Relaxed crystal structures

Ti2Ir4BeZn (R-3m), relaxed in r2SCAN:
{"group": "R-3m", "cell": {"a": 4.244, "c": 20.781}, "sites": [["Zn", "3a", 0, 0, 0], ["Be", "3b", 0, 0, 0.5], ["Ti", "6c", 0, 0, 0.2499], ["Ir", "6c", 0, 0, 0.1278], ["Ir", "6c", 0, 0, 0.3784]]}

Ti2Fe2Ir2ZnSi (R-3m), relaxed in r2SCAN:
{"group": "R-3m", "cell": {"a": 4.171, "c": 20.352}, "sites": [["Zn", "3a", 0, 0, 0], ["Si", "3b", 0, 0, 0.5], ["Ti", "6c", 0, 0, 0.2452], ["Fe", "6c", 0, 0, 0.1287], ["Ir", "6c", 0, 0, 0.379]]}

Ti2Fe2Ir2ZnSi (R-3m), relaxed in PBEsol:
{"group": "R-3m", "cell": {"a": 4.157, "c": 20.254}, "sites": [["Zn", "3a", 0, 0, 0], ["Si", "3b", 0, 0, 0.5], ["Ti", "6c", 0, 0, 0.2449], ["Fe", "6c", 0, 0, 0.1286], ["Ir", "6c", 0, 0, 0.3785]]}

Ti3Ir2ZnO (Fd-3m), relaxed in r2SCAN:
{"group": "Fd-3m", "origin": 2, "cell": {"a": 11.442}, "sites": [["Ti", "48f", 0.3154, 0.125, 0.125], ["Ir", "32e", 0.2846, 0.2846, 0.2846], ["Zn", "16d", 0.5, 0.5, 0.5], ["O", "16c", 0, 0, 0]]}

Ti2Os4ZnSi (R-3m), relaxed in r2SCAN:
{"group": "R-3m", "cell": {"a": 4.276, "c": 20.931}, "sites": [["Zn", "3a", 0, 0, 0], ["Si", "3b", 0, 0, 0.5], ["Ti", "6c", 0, 0, 0.2516], ["Os", "6c", 0, 0, 0.1272], ["Os", "6c", 0, 0, 0.3781]]}

TiOs2Zn (Fm-3m), relaxed in r2SCAN:
{"group": "Fm-3m", "cell": {"a": 6.088}, "sites": [["Zn", "4a", 0, 0, 0], ["Ti", "4b", 0.5, 0.5, 0.5], ["Os", "8c", 0.25, 0.25, 0.25]]}

Ti2Co2Ir2BeZn (R-3m), relaxed in r2SCAN:
{"group": "R-3m", "cell": {"a": 4.169, "c": 20.106}, "sites": [["Zn", "3a", 0, 0, 0], ["Be", "3b", 0, 0, 0.5], ["Ti", "6c", 0, 0, 0.2446], ["Co", "6c", 0, 0, 0.1277], ["Ir", "6c", 0, 0, 0.3799]]}

Ti3Ir2ZnC (Fd-3m), relaxed in PBEsol:
{"group": "Fd-3m", "origin": 2, "cell": {"a": 11.432}, "sites": [["Ti", "48f", 0.3149, 0.125, 0.125], ["Ir", "32e", 0.2873, 0.2873, 0.2873], ["Zn", "16d", 0.5, 0.5, 0.5], ["C", "16c", 0, 0, 0]]}

Ti2Os2Ir2ZnSi (R-3m), relaxed in r2SCAN:
{"group": "R-3m", "cell": {"a": 4.273, "c": 20.937}, "sites": [["Zn", "3a", 0, 0, 0], ["Si", "3b", 0, 0, 0.5], ["Ti", "6c", 0, 0, 0.2506], ["Os", "6c", 0, 0, 0.1275], ["Ir", "6c", 0, 0, 0.3782]]}

Ti2Fe2Ir2ZnSi (P-4m2), relaxed in r2SCAN:
{"group": "P-4m2", "cell": {"a": 4.168, "c": 5.915}, "sites": [["Zn", "1a", 0, 0, 0], ["Si", "1c", 0.5, 0.5, 0.5], ["Ti", "1b", 0.5, 0.5, 0], ["Ti", "1d", 0, 0, 0.5], ["Ir", "2g", 0, 0.5, 0.2586], ["Fe", "2g", 0, 0.5, 0.7437]]}

Ti2Fe2Ir2ZnSi (P4mm), relaxed in r2SCAN:
{"group": "P4mm", "cell": {"a": 4.134, "c": 11.908}, "sites": [["Zn", "1a", 0, 0, 0], ["Ti", "1b", 0.5, 0.5, -0.0059], ["Ir", "2c", 0.5, 0, 0.1374], ["Ti", "1a", 0, 0, 0.2679], ["Si", "1b", 0.5, 0.5, 0.2666], ["Fe", "2c", 0.5, 0, 0.3782], ["Si", "1a", 0, 0, 0.5006], ["Ti", "1b", 0.5, 0.5, 0.4998], ["Fe", "2c", 0.5, 0, 0.6097], ["Ti", "1a", 0, 0, 0.731], ["Zn", "1b", 0.5, 0.5, 0.7295], ["Ir", "2c", 0.5, 0, 0.8656]]}

Ti2Fe2Ir2ZnSi (P4mm), relaxed in r2SCAN:
{"group": "P4mm", "cell": {"a": 4.137, "c": 5.938}, "sites": [["Zn", "1a", 0, 0, 0], ["Ti", "1b", 0.5, 0.5, -0.0046], ["Ir", "2c", 0.5, 0, 0.2744], ["Ti", "1a", 0, 0, 0.5377], ["Si", "1b", 0.5, 0.5, 0.5342], ["Fe", "2c", 0.5, 0, 0.7583]]}
